Relaxed surfaces of Ga3Zr8Ge11TeBi (Amm2)

Miller indices refer to the conventional cell with roughly a = 3.8 Å, b = 3.8 Å, c = 63.1 Å. A slab's termination, or an adsorbate's site, needn't be the most stable one. Unless it was free, the lattice is the bulk crystal's, which may come from another functional.

A (001) slab (1 Bi, 3 Ga, 11 Ge, 1 Te and 8 Zr atoms), relaxed in r2SCAN with the first 16 atoms held:
24
Lattice="3.8048 0 0 0 3.8406 0 0 0 44.2477" pbc="T T F"
Zr 0 0 13.042
Ge 1.902 1.92 13.808
Ge 0 1.92 15.693
Zr 1.902 0 16.082
Ga 0 0 18.379
Ga 1.902 1.92 18.365
Zr 0 1.92 20.639
Ge 1.902 0 21.091
Ge 0 0 22.982
Zr 1.902 1.92 23.647
Ga 0 1.92 25.848
Ge 1.902 0 25.858
Zr 0 0 28.095
Ge 1.902 1.92 28.657
Ge 0 1.92 30.468
Zr 1.902 0 31.221
Bi 0 0 7.105
Zr 1.902 1.92 8.72
Ge 1.902 0 10.845
Ge 0 1.92 10.827
Ge 0 0 33.417
Ge 1.902 1.92 33.414
Zr 0 1.92 35.556
Te 1.902 0 36.864

A (117) slab (4 Bi, 12 Ga, 44 Ge, 4 Te and 32 Zr atoms), relaxed in r2SCAN with the first 40 atoms held:
96
Lattice="5.4062 0 0 1.2631 32.7901 0 0 0 25.2102" pbc="T T F"
Zr 5.558 11.751 10.638
Zr 2.829 21.049 10.617
Ge 5.532 21.783 10.838
Ge 5.507 31.346 10.897
Te 2.855 12.907 10.986
Zr 2.804 31.984 11.089
Ge 1.516 9.322 11.318
Ge 4.219 9.313 11.315
Ge 1.49 18.562 11.279
Ge 4.194 18.552 11.276
Zr 1.465 28.713 11.515
Bi 5.558 14.963 11.606
Ge 4.168 29.146 11.645
Ge 2.88 6.115 11.763
Zr 5.583 6.836 11.98
Zr 2.855 16.108 11.951
Ga 5.532 26.146 12.153
Ga 2.829 26.16 12.157
Zr 4.244 3.452 12.372
Ge 1.541 3.99 12.534
Ge 4.194 23.198 12.676
Zr 1.49 23.57 12.788
Ga 0.202 0.911 13.018
Ge 2.905 0.921 13.021
Zr 2.88 10.972 13.226
Zr 5.558 20.269 13.205
Ge 2.855 21.003 13.426
Ge 2.829 30.567 13.485
Te 5.583 12.127 13.574
Zr 5.532 31.204 13.677
Ge 1.541 8.533 13.903
Ge 4.244 8.542 13.906
Ge 1.516 17.772 13.864
Ge 4.219 17.782 13.867
Zr 4.194 27.933 14.103
Bi 2.88 14.184 14.194
Ge 1.49 28.366 14.233
Ge 5.608 5.335 14.351
Zr 5.583 15.328 14.539
Zr 2.905 6.056 14.568
Ge 4.165 24.442 7.289
Zr 1.433 24.995 7.751
Ge 2.521 2.126 8.037
Ge 2.797 22.497 8.027
Te 5.556 13.454 8.063
Ge 2.755 32.109 8.086
Ga 5.147 2.705 8.187
Zr 5.503 21.883 8.219
Zr 2.855 12.317 8.293
Bi 2.832 16.417 8.435
Zr 5.467 32.741 8.579
Ge 1.444 19.31 8.702
Ge 1.544 9.948 8.754
Ge 4.211 9.951 8.782
Ge 4.2 19.304 8.758
Ge 1.363 30.084 8.903
Zr 4.05 29.633 9.046
Ge 5.633 6.819 9.095
Zr 5.537 16.876 9.413
Ga 2.761 26.956 9.44
Zr 2.896 7.516 9.486
Ga 5.43 26.942 9.507
Ge 4.197 4.843 9.581
Zr 1.523 4.237 9.804
Ge 1.474 23.926 10.129
Zr 4.149 24.31 10.178
Ge 0.194 1.648 10.49
Ga 2.898 1.718 10.526
Ga 2.785 25.388 14.603
Ga 5.536 25.424 14.603
Zr 1.606 2.705 14.954
Ge 4.278 3.248 15.056
Zr 4.256 22.808 15.379
Ga 2.939 0.169 15.634
Ge 1.565 22.197 15.577
Zr 5.597 10.2 15.741
Zr 2.84 19.534 15.724
Ge 0.238 0.078 15.834
Ge 5.515 20.265 16.13
Zr 2.832 30.32 16.116
Ge 5.541 29.811 16.262
Ge 1.531 7.788 16.444
Te 2.889 11.398 16.387
Ge 1.507 17.067 16.415
Ge 4.221 17.064 16.411
Ge 4.305 7.798 16.482
Zr 1.471 27.196 16.611
Zr 0.278 5.215 16.942
Ga 1.2 24.403 16.876
Ga 4.037 25.33 16.895
Zr 2.875 14.572 16.981
Ge 2.983 4.582 17.132
Ge 4.13 27.883 17.113
Zr 4.357 2.049 17.381
Bi 5.579 14.459 17.841
Ge 1.63 2.627 17.86

A (115) slab (4 Bi, 12 Ga, 44 Ge, 4 Te and 32 Zr atoms), relaxed in r2SCAN with the first 37 atoms held:
96
Lattice="5.4062 0 0 -1.4147 32.1147 0 0 0 25.4425" pbc="T T F"
Ga 0.051 6.163 10.745
Ge 2.754 6.172 10.747
Bi 2.728 19.487 10.848
Ge 1.389 13.832 11.014
Ge 4.093 13.84 11.015
Zr 0.025 20.656 11.1
Ge 1.364 27.781 11.251
Zr 4.067 28.161 11.333
Ge 1.415 3.076 11.463
Zr 4.118 3.727 11.603
Ge 0.051 10.679 11.718
Zr 2.754 11.416 11.876
Zr 2.728 24.904 12.014
Ge 0.025 25.654 12.176
Zr 2.779 0.501 12.292
Ge 0.076 0.943 12.387
Zr 1.415 8.075 12.539
Ge 4.118 8.624 12.658
Zr 0.051 15.639 12.785
Ge 1.389 22.478 12.875
Ge 4.093 22.468 12.872
Te 2.754 16.818 13.039
Ga 0.025 30.109 13.134
Ga 2.728 30.122 13.137
Ge 0.076 5.604 13.39
Ga 2.779 5.594 13.388
Bi 0.051 18.918 13.491
Ge 1.415 13.271 13.658
Ge 4.118 13.263 13.656
Zr 2.754 20.087 13.742
Ge 4.093 27.212 13.894
Zr 1.389 27.592 13.975
Ge 4.143 2.507 14.106
Zr 1.44 3.158 14.246
Ge 2.779 10.111 14.36
Zr 0.076 10.847 14.518
Zr 0.051 24.336 14.657
Te 2.743 17.687 7.403
Bi 0.027 20.823 7.519
Zr 0.038 16.573 7.743
Ge 1.363 23.664 7.77
Ge 4.066 23.605 7.856
Ga 2.914 31.047 8.061
Ga 0.209 31.381 8.141
Ge -0.242 6.473 8.243
Ga 2.386 6.976 8.345
Ge 1.392 14.262 8.445
Ge 4.133 14.257 8.411
Ge 4.096 28.331 8.444
Zr 2.728 21.272 8.515
Ge 4.086 3.621 8.66
Zr 1.351 28.768 8.778
Zr 1.382 4.252 9.039
Ge 2.802 11.167 9.001
Ge 2.695 26.295 9.234
Zr 0.069 11.89 9.337
Ge 2.705 1.569 9.374
Zr -0.023 25.519 9.388
Zr 0.009 1.127 9.643
Ge 1.376 9.215 9.614
Zr 4.109 8.664 9.905
Zr 2.742 16.213 10.131
Ge 1.375 23.048 10.271
Ge 4.068 23.051 10.337
Te 0.036 17.466 10.352
Ga -0.07 30.633 10.568
Ga 2.658 30.67 10.598
Ge 2.738 25.099 14.721
Zr -1.295 32.105 14.938
Ge 2.8 0.383 14.964
Zr 4.174 7.547 15.169
Ge 1.443 8.094 15.229
Zr 2.772 15.072 15.352
Ge 1.41 21.905 15.503
Ge 4.074 21.887 15.53
Ga 2.772 29.575 15.826
Te 0.066 16.317 15.909
Ga 0.041 29.543 15.949
Ga 0.096 5.078 16.039
Ge 2.801 5.016 16.241
Ge 4.107 12.727 16.246
Ge 1.47 12.74 16.28
Zr 0.056 19.51 16.263
Zr 4.128 26.941 16.506
Zr 4.12 2.507 16.724
Ge 1.42 26.448 16.709
Ge 1.402 1.995 16.941
Zr 2.846 10.198 16.95
Zr 2.746 23.868 17.057
Ge 0.144 9.588 17.197
Bi 2.769 19.422 17.175
Zr 1.391 31.641 17.439
Zr 1.515 7.084 17.642
Ge 0.025 24.57 17.564
Ge 0.094 0.029 17.83
Ge 4.196 7.696 18.076

A (115) slab (4 Bi, 12 Ga, 44 Ge, 4 Te and 32 Zr atoms), relaxed in r2SCAN with the first 37 atoms held:
96
Lattice="5.4062 0 0 -1.4147 32.1147 0 0 0 25.4173" pbc="T T F"
Ga 2.754 29.54 10.738
Ga 0.051 29.553 10.741
Ga 0.101 5.025 10.991
Ge 2.804 5.035 10.993
Bi 2.779 18.349 11.094
Ge 1.44 12.694 11.259
Ge 4.143 12.703 11.261
Zr 0.076 19.518 11.345
Ge 1.415 26.644 11.497
Zr 4.118 27.024 11.578
Ge 1.465 1.938 11.709
Zr 4.168 2.589 11.849
Ge 0.101 9.542 11.963
Zr 2.804 10.278 12.122
Zr 2.779 23.767 12.26
Ge 0.076 24.516 12.421
Zr 1.415 31.478 12.537
Ge -1.288 31.92 12.632
Zr 1.465 6.937 12.785
Ge 4.168 7.487 12.903
Zr 0.101 14.501 13.03
Ge 1.44 21.341 13.12
Ge 4.143 21.331 13.118
Te 2.804 15.681 13.284
Ga 0.076 28.971 13.38
Ga 2.779 28.985 13.383
Ge 0.126 4.466 13.635
Ga 2.829 4.456 13.633
Bi 0.101 17.781 13.736
Ge 1.465 12.134 13.903
Ge 4.168 12.125 13.902
Zr 2.804 18.95 13.988
Ge 4.143 26.075 14.139
Zr 1.44 26.455 14.221
Ge 4.194 1.37 14.351
Zr 1.49 2.02 14.491
Ge 2.829 8.973 14.606
Ge 4.128 8.86 7.584
Te 2.775 16.555 7.644
Zr 1.393 8.068 7.717
Bi 0.081 19.695 7.754
Zr 0.067 15.439 7.988
Ge 1.419 22.531 8.017
Ge 4.119 22.471 8.102
Ga 2.9 29.976 8.224
Ga 0.216 30.223 8.295
Ge 0.219 5.552 8.367
Ga 2.837 5.541 8.467
Ge 1.424 13.13 8.69
Ge 4.134 13.15 8.676
Ge 4.15 27.197 8.693
Zr 2.78 20.134 8.762
Ge 4.147 2.546 8.948
Zr 1.411 27.626 9.002
Ge 2.734 10.211 9.109
Zr 1.442 3.095 9.316
Zr 0.033 10.757 9.514
Ge 2.748 25.153 9.487
Ge 2.794 0.441 9.573
Zr 0.034 24.384 9.634
Zr -1.329 32.089 9.865
Zr 4.181 7.485 10.124
Ge 1.481 8.068 10.332
Zr 2.783 15.083 10.383
Ge 1.427 21.907 10.517
Te 0.079 16.333 10.594
Ge 4.12 21.914 10.583
Zr 0.139 9.656 14.703
Zr 0.133 23.251 14.879
Ge 2.81 23.971 14.966
Zr -1.244 30.967 15.182
Ge 1.44 31.331 15.205
Zr 4.188 6.428 15.437
Zr 2.823 13.92 15.59
Ge 1.467 20.786 15.752
Ge 4.137 20.771 15.769
Ge 1.484 6.758 15.897
Ga 2.839 28.429 16.09
Ga 0.169 3.957 16.175
Te 0.114 15.163 16.154
Ga 0.109 28.408 16.184
Ge 2.952 3.961 16.253
Ge 1.497 11.565 16.516
Ge 4.177 11.553 16.467
Zr 0.112 18.392 16.502
Zr 4.193 25.809 16.752
Zr 4.19 1.342 16.966
Ge 1.487 25.33 16.961
Ge 1.47 0.824 17.189
Zr 2.806 9.092 17.171
Ge 0.099 8.332 17.292
Zr 2.809 22.742 17.3
Bi 2.825 18.295 17.409
Zr 1.457 30.487 17.686
Ge 0.094 23.441 17.8
Ge -1.259 30.995 18.08

A (108) slab (4 Bi, 12 Ga, 44 Ge, 4 Te and 32 Zr atoms), relaxed in r2SCAN with the first 36 atoms held:
96
Lattice="3.8406 0 0 1.9203 34.8901 0 0 0 28.176" pbc="T T F"
Ga 3.841 29.909 11.576
Ge 1.92 21.466 11.711
Zr 1.92 9.065 12.042
Zr 3.841 0.59 12.162
Zr 3.841 13.782 12.215
Zr 3.841 27.012 12.286
Zr 1.92 5.422 12.391
Zr 1.92 18.706 12.488
Zr 1.92 31.943 12.562
Zr 3.841 23.447 12.672
Ge 3.841 11.027 12.994
Ge 1.92 2.579 13.127
Ga 1.92 29.067 13.282
Ge 3.841 7.557 13.426
Ge 3.841 20.646 13.428
Ge 3.841 34.051 13.584
Bi 3.841 16.8 13.678
Ge 1.92 25.833 13.828
Ge 3.841 5.098 14.348
Te 1.92 14.038 14.453
Ge 3.841 31.52 14.471
Ge 1.92 10.205 14.709
Ge 1.92 23.307 14.718
Ga 3.841 1.74 14.834
Ga 3.841 28.25 15
Ge 1.92 19.806 15.135
Zr 1.92 7.405 15.466
Zr 3.841 12.122 15.639
Zr 1.92 33.82 15.586
Zr 3.841 25.353 15.71
Zr 1.92 3.762 15.814
Zr 1.92 17.047 15.912
Zr 1.92 30.283 15.986
Zr 3.841 21.787 16.095
Ge 3.841 9.367 16.417
Ge 1.92 0.919 16.55
Te 1.92 17.49 7.479
Ge 3.841 8.912 7.608
Ge 1.92 0.417 7.754
Ge 1.92 13.456 7.859
Ge 1.92 26.805 7.957
Ga 3.841 5.139 8.183
Ge 1.92 23.011 8.211
Ga 3.841 31.583 8.574
Zr 1.92 10.74 8.688
Zr 3.841 2.202 8.765
Zr 3.841 15.572 8.763
Zr 3.841 28.556 8.847
Zr 1.92 7.216 8.969
Zr 1.92 20.389 9.087
Zr 1.92 33.699 9.096
Zr 3.841 25.123 9.256
Ge 3.841 12.772 9.464
Ge 1.92 4.16 9.554
Ga 1.92 30.503 9.819
Ge 3.841 22.348 9.862
Ge 3.841 9.173 10.055
Ge 1.92 0.802 10.217
Bi 3.841 18.45 10.164
Ge 1.92 27.371 10.402
Ge 3.841 6.728 10.891
Te 1.92 15.71 10.994
Ge 3.841 33.219 11.035
Ge 1.92 11.866 11.307
Ge 1.92 24.899 11.26
Ga 3.841 3.413 11.424
Ga 1.92 27.432 16.675
Ge 3.841 18.965 16.823
Ge 3.841 5.965 16.876
Ge 3.841 32.469 17.055
Bi 3.841 15.163 17.204
Ge 1.92 24.095 17.254
Ge 3.841 3.551 17.754
Ge 3.841 29.987 17.882
Te 1.92 12.405 17.987
Ge 1.92 21.634 18.077
Ga 3.841 0.157 18.271
Ge 1.92 8.48 18.28
Ga 3.841 26.826 18.459
Ge 1.92 18.044 18.692
Zr 1.92 5.692 18.863
Zr 3.841 10.443 18.996
Zr 1.92 32.21 19.042
Zr 1.92 2.192 19.236
Zr 3.841 23.56 19.177
Zr 1.92 15.252 19.44
Zr 1.92 28.76 19.419
Zr 3.841 20.068 19.455
Ga 1.92 25.716 19.691
Ge 3.841 7.802 19.905
Ge 3.841 34.369 19.873
Ge 3.841 3.987 20.195
Ge 3.841 17.343 20.282
Ge 3.841 30.511 20.335
Ge 1.92 21.907 20.531
Bi 3.841 13.054 20.773

A (113) slab (4 Bi, 12 Ga, 44 Ge, 4 Te and 32 Zr atoms), relaxed in r2SCAN with the first 38 atoms held:
96
Lattice="5.4062 0 0 1.3137 31.6564 0 0 0 25.5148" pbc="T T F"
Zr 2.728 16.673 10.83
Te 5.431 17.869 10.985
Ge 1.364 28.299 10.969
Zr 4.067 28.684 11.019
Zr 4.093 9.115 11.217
Ge 1.389 9.672 11.289
Bi 2.728 20 11.26
Zr 5.431 21.186 11.413
Zr 5.457 1.547 11.602
Ge 2.754 1.995 11.66
Ge 1.389 14.378 11.897
Ge 4.093 14.387 11.898
Zr 2.728 25.496 11.97
Ge 5.431 26.256 12.068
Ge 2.754 6.723 12.271
Ga 5.457 6.713 12.27
Ga 2.728 30.789 12.653
Ga 5.431 30.775 12.652
Ge 5.457 11.296 12.861
Zr 2.754 12.042 12.958
Ge 1.389 23.15 13.03
Ge 4.093 23.14 13.028
Ge 1.415 3.697 13.243
Zr 4.118 4.358 13.328
Zr 5.457 16.327 13.511
Ge 4.093 27.953 13.65
Te 2.754 17.523 13.666
Zr 1.389 28.338 13.7
Zr 1.415 8.769 13.898
Bi 5.457 19.654 13.941
Ge 4.118 9.326 13.97
Zr 2.754 20.839 14.094
Zr 2.779 1.201 14.283
Ge 0.076 1.649 14.341
Ge 1.415 14.04 14.579
Ge 4.118 14.032 14.577
Zr 5.457 25.149 14.651
Ge 2.754 25.91 14.749
Ge 5.415 11.865 7.424
Ge 1.441 4.337 7.784
Bi 5.434 21.034 7.823
Ge 1.393 23.916 7.835
Zr 2.69 12.587 7.856
Ge 4.097 23.802 7.926
Te 2.714 18.031 8.019
Ge 4.063 28.363 8.143
Zr 4.147 4.927 8.166
Ge 3.987 10.061 8.403
Zr 5.416 16.896 8.406
Zr 1.337 28.951 8.462
Zr 1.277 9.525 8.674
Ge 5.474 2.441 8.779
Zr 2.729 21.555 8.783
Zr 2.746 2.009 9.04
Ge 1.355 14.661 9.195
Ge 4.075 14.655 9.168
Ge 2.675 26.542 9.177
Zr 5.372 25.852 9.32
Ge 5.438 7.069 9.425
Ga 2.703 7.051 9.538
Ga 2.706 31.135 9.902
Ga 5.391 31.13 9.914
Ge 2.734 11.583 10.282
Zr 5.404 12.315 10.324
Ge 1.381 23.475 10.388
Ge 4.064 23.49 10.452
Ge 4.09 4.053 10.655
Zr 1.353 4.652 10.669
Ge 5.465 6.367 14.845
Ga 2.777 6.402 14.891
Ga 5.505 30.432 15.186
Ga 2.74 30.452 15.168
Zr 5.503 11.594 15.584
Ge 1.413 22.792 15.7
Ge 4.069 22.786 15.719
Ge 2.822 11.153 15.934
Zr 1.541 4.025 15.983
Ge 4.237 3.352 16.112
Zr 2.773 15.917 16.126
Zr 4.127 28.01 16.379
Zr 4.033 8.449 16.503
Te 5.472 17.241 16.579
Zr 5.46 20.475 16.652
Ge 1.428 27.42 16.662
Ge 1.329 9.282 16.785
Zr 0.089 0.864 16.877
Ge 1.411 13.628 17.102
Ge 4.109 13.584 17.119
Zr 2.729 24.875 17.139
Ge 2.728 1.644 17.277
Ga 0.835 6.758 17.295
Ge 3.174 5.871 17.384
Ga 4.206 30.762 17.414
Ge 5.408 25.594 17.542
Bi 2.765 20.477 17.574
Ga 1.661 29.812 17.593

A (113) slab (4 Bi, 12 Ga, 44 Ge, 4 Te and 32 Zr atoms), relaxed in r2SCAN with the first 36 atoms held:
96
Lattice="5.4062 0 0 1.3137 31.6564 0 0 0 25.5095" pbc="T T F"
Zr 1.415 8.769 10.836
Ge 4.118 9.326 10.908
Bi 5.457 19.654 10.879
Zr 2.754 20.839 11.032
Zr 2.779 1.201 11.221
Ge 0.076 1.649 11.279
Ge 1.415 14.04 11.516
Ge 4.118 14.032 11.515
Zr 5.457 25.149 11.588
Ge 2.754 25.91 11.687
Ga 2.779 6.367 11.888
Ge 5.482 6.377 11.889
Ga 2.754 30.429 12.27
Ga 5.457 30.443 12.272
Ge 2.779 10.949 12.48
Zr 5.482 11.696 12.576
Ge 1.415 22.793 12.647
Ge 4.118 22.804 12.648
Ge 4.143 3.351 12.861
Zr 1.44 4.011 12.947
Zr 2.779 15.98 13.13
Te 5.482 17.177 13.284
Ge 1.415 27.606 13.268
Zr 4.118 27.992 13.318
Zr 4.143 8.422 13.516
Ge 1.44 8.98 13.588
Bi 2.779 19.307 13.559
Zr 5.482 20.493 13.712
Zr 0.101 0.854 13.902
Ge 2.804 1.303 13.96
Ge 1.44 13.686 14.196
Ge 4.143 13.694 14.197
Zr 2.779 24.803 14.269
Ge 5.482 25.564 14.367
Ge 2.804 6.031 14.57
Ga 5.507 6.021 14.569
Ge 4.162 4.027 7.403
Te 5.448 17.719 7.629
Bi 2.769 21.225 7.587
Ge 1.388 27.955 7.748
Zr 1.467 4.591 7.79
Zr 2.736 16.543 8.049
Ge 1.368 9.822 8.147
Zr 4.061 28.567 8.119
Zr 4.05 9.125 8.32
Ge 2.795 2.123 8.419
Zr 5.472 21.1 8.462
Zr 5.465 1.674 8.665
Ge 5.431 26.154 8.801
Ge 1.401 14.295 8.874
Ge 4.093 14.278 8.923
Ge 2.726 6.734 9.029
Zr 2.717 25.554 9.077
Ga 5.409 6.703 9.204
Ga 2.697 30.761 9.542
Ga 5.429 30.769 9.517
Ge 5.407 11.347 9.567
Zr 2.697 11.955 9.919
Ge 4.063 23.13 9.886
Ge 1.409 23.129 9.956
Ge 1.421 3.723 10.28
Zr 4.094 4.299 10.299
Zr 5.464 16.353 10.455
Te 2.759 17.604 10.581
Ge 4.101 27.889 10.638
Zr 1.37 28.297 10.622
Ga 2.779 30.112 14.799
Ga 5.433 30.087 14.811
Ge 5.468 10.554 15.054
Zr 2.788 11.277 15.189
Ge 1.414 22.466 15.256
Ge 4.101 22.453 15.254
Zr 4.24 3.641 15.638
Zr 5.489 15.604 15.729
Ge 1.538 3.179 15.884
Zr 1.476 27.66 15.992
Zr 1.445 8.106 16.204
Te 2.781 16.841 16.156
Zr 2.765 20.18 16.34
Ge 4.196 27.086 16.288
Zr 2.824 0.56 16.481
Ge 4.145 8.491 16.627
Ge 0.072 1.31 16.821
Ge 1.442 13.311 16.791
Ge 4.167 13.317 16.832
Zr 5.465 24.482 16.86
Ga 2.734 5.636 17.091
Ge 5.452 5.813 17.115
Ga 1.314 30.423 17.065
Ge 2.726 25.278 17.154
Ga 3.889 29.482 17.197
Bi 5.468 19.503 17.269
Zr 5.476 10.904 17.636
Ge 1.428 22.203 17.796
Ge 4.109 22.219 17.811
Ge 2.77 10.187 17.882

A (111) slab (4 Bi, 12 Ga, 44 Ge, 4 Te and 32 Zr atoms), relaxed in r2SCAN with the first 36 atoms held:
96
Lattice="5.4062 0 0 -1.3642 31.4248 0 0 0 25.6161" pbc="T T F"
Ga 0.025 31.235 10.812
Ga 2.728 31.249 10.813
Ge 4.093 4.422 11.011
Zr 1.389 5.087 11.039
Zr 4.093 9.531 11.23
Ge 1.389 10.092 11.255
Ge 1.389 14.833 11.459
Ge 4.093 14.841 11.459
Ge 1.389 23.669 11.839
Ge 4.093 23.659 11.839
Ge 4.093 28.507 12.047
Zr 1.389 28.896 12.064
Zr 0.051 2.023 12.26
Ge 2.754 2.475 12.279
Ga 0.051 7.228 12.484
Ge 2.754 7.238 12.485
Ge 0.051 11.844 12.683
Zr 2.754 12.596 12.715
Zr 0.051 16.912 12.901
Te 2.754 18.117 12.953
Bi 0.051 20.263 13.045
Zr 2.754 21.458 13.097
Zr 0.051 25.8 13.284
Ge 2.754 26.566 13.317
Ga 0.051 31.132 13.513
Ga 2.754 31.118 13.512
Ge 1.415 4.306 13.711
Zr 4.118 4.971 13.74
Zr 1.415 9.415 13.931
Ge 4.118 9.976 13.955
Ge 1.415 14.725 14.16
Ge 4.118 14.716 14.159
Ge 1.415 23.543 14.539
Ge 4.118 23.553 14.54
Ge 1.415 28.391 14.748
Zr 4.118 28.779 14.765
Bi 0.02 21.821 6.937
Te 2.719 18.047 7.231
Zr 0.007 16.988 7.777
Zr 2.73 21.79 7.838
Ge 2.744 26.899 7.869
Ge 1.432 4.469 8.219
Zr 0.043 26.15 8.15
Ga 0.014 31.362 8.25
Ga 2.73 31.37 8.256
Zr 4.149 5.089 8.503
Ge 4.051 10.357 8.454
Zr 1.332 9.675 8.686
Ge 4.071 14.839 8.822
Ge 1.368 14.828 8.865
Ge 1.367 28.743 8.917
Ge 0.043 2.516 9.182
Ge 1.358 23.846 9.153
Ge 4.102 23.847 9.165
Zr 4.075 29.014 9.335
Zr 2.737 2.168 9.537
Ge 0.017 7.368 9.579
Ge 2.678 11.99 9.746
Ga 2.722 7.351 9.787
Zr -0.034 12.611 10.049
Zr 2.735 17.041 10.194
Te 0.032 18.299 10.197
Bi 2.736 20.343 10.275
Zr 0.03 21.609 10.368
Zr 2.728 25.994 10.638
Ge 0.044 26.755 10.7
Ge 0.084 2.425 14.926
Zr 2.805 1.984 14.967
Ge 0.055 7.125 15.082
Ga 2.755 7.142 15.113
Ge 2.74 11.675 15.279
Zr 0.061 12.399 15.354
Zr 2.759 16.758 15.517
Te 0.051 18.021 15.839
Zr 0.055 21.353 15.754
Zr 2.818 25.721 15.975
Ge 0.102 26.407 16.218
Ga 0.14 31.023 16.236
Zr 1.515 4.861 16.41
Ga 2.86 31.017 16.357
Zr 4.102 9.329 16.628
Ge 4.201 4.372 16.703
Bi 2.754 20.751 16.728
Ge 1.436 14.577 16.819
Ge 4.113 14.566 16.779
Ge 1.401 9.749 17.023
Ge 1.408 23.538 17.115
Ge 4.132 23.476 17.067
Zr 1.44 28.649 17.331
Zr 0.16 1.921 17.487
Ga 0.228 7.156 17.634
Ge 4.125 28.053 17.56
Ge 2.895 6.983 17.664
Ge 2.852 2.5 17.786
Zr 2.736 12.241 17.823
Ge 0.022 11.546 18.123
